Relaxed point defects in Mg3WO6 (P21/c)

Each is one defect in a periodic cell, named by the atoms that it adds and removes. Nearby atoms may have rearranged, and its site needn't be the most stable one. Unless it was free, the lattice is the bulk crystal's, which may come from another functional.

N in place of one O atom (Mg24NO47W8, charge +2, atomic moments summing to 0.7 μB), loosely relaxed in r2SCAN:
80
Lattice="-10.1919 0 -0.0027 -5.0625 5.3002 7.5518 5.0625 5.3002 -7.5518" pbc="T T T"
Mg -0.088 5.314 -7.496
Mg 2.436 5.014 -5.788
Mg -2.532 5.051 -5.479
O -4.49 5.685 -5.511
O 0.593 5.689 -5.547
O -5.9 3.454 -4.435
O -0.968 3.75 -4.406
O -6.83 6.012 -4.198
O -1.603 6.312 -4.16
W -5.264 5.046 -3.895
Mg 2.523 7.838 -3.796
Mg -2.569 2.721 -3.718
W -0.053 5.303 -3.749
O -4.684 7.598 -3.426
O 1.478 4.22 -3.35
O -3.517 4.617 -3.315
O 0.892 6.818 -3.089
O -5.752 4.927 -2.052
Mg -7.726 5.534 -2.077
Mg 0.146 2.937 -1.909
O -0.674 4.9 -1.947
Mg 0.092 8.23 -1.853
O -6.999 2.214 -1.803
Mg -2.548 5.578 -1.777
O -7.046 7.504 -1.751
O -1.886 7.62 -1.822
O -1.85 2.333 -1.747
Mg -5.103 2.948 -1.57
Mg -5.174 8.292 -1.526
O -8.473 4.254 -0.657
O -4.055 6.919 -0.605
O -8.446 9.566 -0.598
O -3.426 4.24 -0.539
O -3.419 9.583 -0.538
O -4.096 1.677 -0.357
O -9.298 1.77 -0.367
O -9.305 7.053 -0.334
W -7.629 2.649 -0.011
W -2.521 2.649 0.031
Mg -10.138 5.253 -0.008
Mg -5.13 5.335 0.005
W -7.652 7.937 0.029
W -2.541 7.964 -0.027
O -5.975 3.543 0.32
O -5.979 8.811 0.391
O -0.988 8.939 0.44
O -6.824 1.036 0.645
O -1.625 1.052 0.593
O -1.013 3.684 0.613
O -1.633 6.379 0.57
O -6.803 6.332 0.669
Mg -10.132 2.279 1.555
Mg -10.178 7.574 1.554
Mg -5.121 2.376 1.794
O -3.171 2.993 1.848
O -8.241 3.085 1.762
Mg -2.523 5.016 1.763
O -3.23 8.259 1.768
O -8.296 8.356 1.82
Mg -5.209 7.643 1.92
O -9.537 5.649 2.049
O -4.405 5.679 1.973
Mg -7.566 5.052 2.089
O -5.95 3.728 3.088
O -11.789 5.912 3.355
O -6.569 6.342 3.371
N -10.537 3.236 3.488
Mg -2.545 7.824 3.725
Mg -7.602 2.746 3.786
W -5.045 5.262 3.766
W -10.034 5.414 3.889
O -3.534 4.218 4.25
O -8.383 4.558 4.19
O -4.119 6.809 4.424
O -9.32 7.009 4.509
Mg -12.734 5.518 5.479
O -10.779 4.908 5.594
O -5.71 4.904 5.565
Mg -7.565 5.609 5.711
Mg -15.208 5.279 7.491

Li in place of one Mg atom (LiMg23O48W8, charge +1), loosely relaxed in r2SCAN:
80
Lattice="-10.1919 0 -0.0027 -5.0625 5.3002 7.5518 5.0625 5.3002 -7.5518" pbc="T T T"
O -4.289 5.944 -6.232
O 0.683 5.669 -5.588
Mg 2.596 5.029 -5.515
Mg -2.536 5.06 -5.503
O -0.93 3.848 -4.456
O -5.984 3.989 -4.525
O -6.511 6.46 -4.514
O -1.52 6.411 -4.323
W -0.007 5.383 -3.773
Mg -7.719 2.727 -3.676
Mg -2.546 2.739 -3.728
O -3.547 4.654 -3.627
W -5.237 5.438 -3.561
O 1.691 4.581 -3.361
O -4.354 7.094 -3.339
O 0.757 7.105 -3.323
O -5.845 4.88 -1.956
O -0.653 4.932 -2.028
O -1.907 2.253 -1.851
O -6.926 7.45 -1.877
O -1.898 7.535 -1.82
O -7.019 2.235 -1.726
Mg -5.047 2.833 -1.689
Mg -2.568 5.556 -1.675
Mg -5.067 8.22 -1.651
Mg 0.003 8.183 -1.67
Mg -0.043 2.928 -1.603
Mg -7.809 5.516 -1.61
O -3.556 4.039 -0.779
O -8.512 9.329 -0.811
O -8.649 3.923 -0.651
O -3.501 9.347 -0.661
O -4.115 1.508 -0.588
O -9.158 6.784 -0.589
O -4.079 6.804 -0.595
Li -0.179 10.393 -0.071
O -9.203 1.397 0.02
W -2.579 2.509 -0.004
W -2.549 7.828 0.035
W -7.657 7.873 -0.048
W -7.493 2.584 0.134
Mg -10.216 5.221 0.101
Mg -5.027 5.242 0.14
Mg -5.059 10.512 0.073
O -0.919 3.391 0.337
O -5.984 8.697 0.327
O -1.887 0.826 0.402
O -0.886 8.597 0.375
O -5.92 3.445 0.477
O -6.878 6.13 0.462
O -1.844 6.084 0.473
O -6.779 0.903 0.558
O -3.185 3.035 1.721
O -8.26 8.343 1.704
O -8.224 3.097 1.815
O -3.192 8.303 1.781
Mg -10.208 2.455 1.95
Mg -5.185 7.684 1.929
O -9.52 5.733 1.95
O -4.392 5.768 2.002
Mg -5.061 2.388 2.149
Mg -7.597 5.121 2.124
Mg -2.521 5.056 2.135
Mg -10.18 7.741 2.058
O -11.088 3.894 3.076
O -6.004 3.878 3.121
O -6.523 6.476 3.214
O -11.721 6.454 3.269
Mg -12.673 2.7 3.832
W -10.179 5.417 3.783
W -5.084 5.387 3.831
Mg -7.595 2.745 3.853
O -3.412 4.507 4.069
O -8.505 4.608 4.172
O -9.425 7.163 4.209
O -4.222 6.977 4.594
O -5.745 4.877 5.514
O -10.831 4.953 5.511
Mg -12.796 5.562 5.643
Mg -7.645 5.527 5.858

Li in place of one Mg atom (LiMg23O48W8, charge +3), loosely relaxed in r2SCAN:
80
Lattice="-10.1919 0 -0.0027 -5.0625 5.3002 7.5518 5.0625 5.3002 -7.5518" pbc="T T T"
Mg 5.008 5.311 -7.534
Mg -2.648 4.921 -6.057
O -4.439 5.722 -5.595
Mg 2.52 5.042 -5.496
O 0.431 5.635 -5.433
O -5.941 3.836 -4.469
O -1.903 5.454 -4.208
O -6.721 6.368 -4.227
O -0.378 3.152 -4.086
W -5.187 5.478 -3.855
Mg -7.619 2.725 -3.771
Mg -2.486 2.653 -3.758
Mg -2.62 7.956 -3.765
W 0.181 5.351 -3.575
O 1.761 4.547 -3.356
O -2.963 4.739 -3.396
O -4.364 7.095 -3.323
O 0.671 7.03 -3.13
O -5.424 4.869 -2.099
O -0.634 4.889 -1.956
O -7.034 2.296 -1.855
O -1.932 7.552 -1.874
Li -7.444 5.388 -1.781
O -6.987 7.665 -1.77
Mg -5.036 8.305 -1.812
O -1.964 2.213 -1.738
Mg -5.097 2.871 -1.67
Mg -0.087 2.913 -1.553
Mg -2.514 5.575 -1.573
Mg -0.036 8.269 -1.58
O -3.439 9.515 -0.702
O -9.162 1.587 -0.564
O -8.58 4.215 -0.573
O -3.407 4.157 -0.539
O -9.244 6.994 -0.377
O -4.187 7.015 -0.435
O -8.52 9.534 -0.447
O -4.191 1.663 -0.299
W -7.677 2.688 -0.051
Mg -5.049 5.27 -0.023
W -7.627 7.819 -0.013
W -2.552 7.97 -0.03
Mg -5.11 10.545 0.01
W -2.546 2.568 0.077
Mg -10.196 5.296 0.075
O -6.038 3.587 0.281
O -0.898 8.789 0.329
O -0.883 3.465 0.416
O -1.818 6.234 0.431
O -6.08 8.903 0.517
O -1.773 0.92 0.631
O -6.748 1.082 0.567
O -6.759 6.27 0.603
Mg -5.109 2.307 1.546
Mg -5.034 7.616 1.626
O -3.137 8.392 1.739
O -8.241 3.023 1.785
O -3.196 3.004 1.853
Mg -7.734 5.048 1.947
Mg -10.154 7.733 1.883
O -8.212 8.272 1.868
Mg -10.178 2.528 2.005
Mg -2.484 5.05 2.039
O -9.574 5.717 1.968
O -4.443 5.688 2.013
O -5.889 3.541 3.089
O -11.156 3.849 3.171
O -11.725 6.41 3.223
O -6.747 6.119 3.389
W -5.207 5.122 3.67
W -10.222 5.423 3.801
Mg -12.76 2.776 3.862
O -8.628 4.419 4.119
O -4.553 7.441 4.187
O -3.466 4.67 4.262
O -9.329 7.018 4.403
O -5.722 4.924 5.516
Mg -7.674 5.575 5.522
O -10.832 4.99 5.575
Mg -12.749 5.566 5.854

Li in place of one Mg atom (LiMg23O48W8, charge +2, atomic moments summing to 0.9 μB), loosely relaxed in r2SCAN:
80
Lattice="-10.1919 0 -0.0027 -5.0625 5.3002 7.5518 5.0625 5.3002 -7.5518" pbc="T T T"
Mg 5.031 5.309 -7.506
Mg -2.6 4.972 -5.885
O -4.443 5.718 -5.584
Mg 2.564 5.033 -5.473
O 0.58 5.659 -5.479
O -5.981 3.834 -4.465
O -6.68 6.404 -4.25
O -1.673 5.799 -4.248
O -0.417 3.164 -4.11
Mg -7.641 2.734 -3.765
W -5.177 5.431 -3.806
Mg -2.569 7.858 -3.799
Mg -2.514 2.647 -3.747
W 0.174 5.449 -3.614
O 1.739 4.555 -3.387
O -3.352 4.519 -3.332
O -4.329 7.053 -3.277
O 0.723 7.093 -3.116
O -5.592 4.903 -2.048
O -0.611 4.893 -1.978
O -7.018 2.297 -1.858
O -1.919 7.53 -1.859
Li -7.517 5.395 -1.805
Mg -2.523 5.519 -1.767
Mg -5.007 8.297 -1.811
O -1.953 2.212 -1.748
Mg -5.079 2.901 -1.678
O -6.965 7.691 -1.749
Mg -0.075 2.932 -1.579
Mg -0.024 8.282 -1.547
O -3.441 9.487 -0.724
O -9.16 1.579 -0.599
O -8.581 4.203 -0.58
O -3.425 4.158 -0.601
O -8.546 9.513 -0.473
O -9.231 6.982 -0.371
O -4.21 7.018 -0.413
O -4.189 1.67 -0.316
W -7.677 2.674 -0.055
Mg -5.072 5.272 -0.024
W -7.625 7.845 0.004
W -2.553 7.922 -0.026
Mg -5.073 10.534 0.027
W -2.543 2.575 0.065
Mg -10.201 5.29 0.063
O -6.046 3.576 0.314
O -0.905 8.786 0.336
O -0.881 3.459 0.412
O -6.754 1.052 0.531
O -1.819 6.218 0.455
O -1.774 0.924 0.61
O -6.766 6.285 0.633
O -6.086 8.922 0.552
Mg -5.102 2.288 1.55
Mg -5.038 7.615 1.63
O -3.135 8.373 1.734
O -8.261 2.99 1.773
O -3.195 3.037 1.828
Mg -10.168 7.729 1.894
O -8.226 8.296 1.875
Mg -10.21 2.467 2.035
Mg -7.732 5.021 1.964
O -9.566 5.712 1.964
O -4.444 5.688 2.01
Mg -2.487 5.057 2.072
O -5.885 3.559 3.078
O -11.159 3.849 3.161
O -11.697 6.426 3.219
O -6.748 6.116 3.392
W -5.206 5.135 3.676
W -10.206 5.408 3.801
Mg -12.737 2.773 3.871
O -8.612 4.393 4.087
O -4.58 7.46 4.16
O -3.452 4.707 4.254
O -9.325 6.99 4.42
O -5.719 4.917 5.517
Mg -7.672 5.555 5.537
O -10.819 4.973 5.569
Mg -12.732 5.562 5.884

Li in place of one Mg atom (LiMg23O48W8, charge -1), loosely relaxed in r2SCAN:
80
Lattice="-10.1919 0 -0.0027 -5.0625 5.3002 7.5518 5.0625 5.3002 -7.5518" pbc="T T T"
O -4.446 5.724 -5.606
O 0.653 5.724 -5.604
Mg -2.543 5.039 -5.482
Mg 2.546 5.04 -5.482
O -6.021 3.837 -4.472
O -0.935 3.862 -4.423
O -6.635 6.413 -4.353
O -1.532 6.418 -4.36
W -5.137 5.391 -3.759
Mg -7.636 2.721 -3.732
Mg -2.558 2.744 -3.749
W 0.009 5.408 -3.744
Mg -7.656 7.999 -3.7
O 1.621 4.507 -3.47
O -3.444 4.549 -3.437
O -4.33 7.08 -3.257
O 0.743 7.1 -3.247
O -5.701 4.925 -2.035
O -0.672 4.959 -2.01
O -6.973 2.26 -1.843
O -1.888 2.268 -1.828
Li -7.65 5.409 -1.848
Mg -2.637 5.573 -1.832
O -6.977 7.602 -1.809
O -1.881 7.56 -1.825
Mg -5.072 2.913 -1.677
Mg 0.019 2.918 -1.708
Mg -5.064 8.237 -1.67
Mg 0.026 8.245 -1.673
O -8.606 4.079 -0.689
O -3.47 4.11 -0.678
O -8.595 9.402 -0.678
O -3.487 9.401 -0.682
O -9.179 1.549 -0.574
O -4.077 1.548 -0.55
O -4.073 6.838 -0.562
O -9.252 6.916 -0.441
W -7.663 2.595 -0.021
W -2.551 2.562 0.009
Mg -10.174 5.233 0.03
Mg -5.108 5.237 0.044
W -7.644 7.8 -0.039
W -2.556 7.85 0.003
Mg -10.161 10.542 0.064
Mg -5.096 10.531 0.069
O -5.98 3.417 0.36
O -0.894 3.423 0.389
O -5.98 8.721 0.378
O -0.925 8.762 0.365
O -6.889 0.872 0.463
O -1.779 0.873 0.485
O -1.763 6.193 0.532
O -6.873 6.174 0.552
O -8.278 3.03 1.748
O -3.202 8.318 1.745
O -3.202 3.021 1.752
O -8.261 8.341 1.751
O -4.411 5.708 1.943
Mg -10.187 7.706 1.892
Mg -10.222 2.394 2.01
Mg -5.167 2.378 1.987
O -9.511 5.692 1.954
Mg -5.162 7.72 1.99
Mg -7.608 5.041 2.119
Mg -2.509 5.027 2.094
O -11.105 3.847 3.111
O -6.001 3.864 3.092
O -11.7 6.406 3.22
O -6.6 6.421 3.234
Mg -7.612 2.715 3.819
W -10.185 5.409 3.777
W -5.073 5.408 3.775
O -8.508 4.539 4.129
O -3.414 4.544 4.142
O -9.385 7.07 4.307
O -4.292 7.082 4.281
O -10.811 4.944 5.527
O -5.731 4.948 5.514
Mg -12.757 5.55 5.82
Mg -7.677 5.567 5.76

Li in place of one Mg atom (LiMg23O48W8, atomic moments summing to 0.8 μB), loosely relaxed in r2SCAN:
80
Lattice="-10.1919 0 -0.0027 -5.0625 5.3002 7.5518 5.0625 5.3002 -7.5518" pbc="T T T"
Mg 2.609 5.025 -5.728
O -4.445 5.711 -5.603
Mg -2.572 4.947 -5.452
O 0.69 5.66 -5.483
O -5.958 3.682 -4.446
O -0.886 3.747 -4.333
O -6.701 6.248 -4.308
O -1.629 6.274 -4.202
Mg -7.643 2.677 -3.777
Mg -2.581 2.665 -3.773
W -5.161 5.28 -3.79
Mg -7.673 7.907 -3.753
W -0.042 5.392 -3.702
O -3.49 4.402 -3.439
O -4.25 6.92 -3.213
O 0.758 6.996 -3.155
O 1.493 4.294 -3.109
O -5.697 4.913 -2.023
O -0.744 4.982 -1.952
Mg -2.695 5.622 -2.005
Mg 0.076 2.976 -1.915
Li -7.581 5.504 -1.893
Mg -5.067 8.23 -1.874
O -6.969 2.259 -1.813
O -1.883 2.289 -1.801
O -6.99 7.591 -1.801
O -1.899 7.59 -1.775
Mg -5.038 2.937 -1.699
Mg 0.037 8.271 -1.689
O -8.591 4.175 -0.71
O -3.422 4.233 -0.657
O -8.52 9.508 -0.676
O -9.185 1.647 -0.568
O -3.394 9.574 -0.563
O -4.132 6.995 -0.502
O -4.132 1.689 -0.341
O -9.304 7.042 -0.332
Mg -10.142 0 -0.001
W -7.6 2.494 -0.019
W -2.508 2.672 -0.014
Mg -5.123 5.308 -0.007
Mg -0.034 5.314 -0.018
W -7.611 7.894 -0.037
W -2.573 7.928 0.01
Mg -5.086 10.54 0.033
O -6.033 3.526 0.319
O -0.973 8.92 0.401
O -1.645 1.054 0.541
O -0.943 3.604 0.488
O -6.027 8.821 0.465
O -6.858 6.254 0.567
O -6.796 0.973 0.668
O -1.713 6.361 0.671
O -8.35 3.122 1.648
Mg -10.171 7.69 1.679
Mg -5.066 2.387 1.756
O -3.169 3.04 1.79
O -8.266 8.324 1.782
O -3.205 8.354 1.818
Mg -10.265 2.352 1.887
O -4.446 5.692 1.933
Mg -5.133 7.709 1.944
Mg -7.612 5.035 2.023
Mg -2.516 5.009 2.034
O -9.545 5.703 2.02
O -5.992 3.728 3.043
O -11.019 3.699 3.231
O -6.668 6.289 3.314
O -11.802 6.22 3.417
W -5.098 5.294 3.737
Mg -7.615 2.679 3.798
W -10.178 5.336 3.804
O -3.494 4.36 4.125
O -8.556 4.381 4.204
O -4.227 6.901 4.309
O -9.316 6.915 4.466
O -5.742 4.91 5.512
Mg -12.769 5.532 5.512
O -10.814 4.919 5.61
Mg -7.668 5.588 5.621
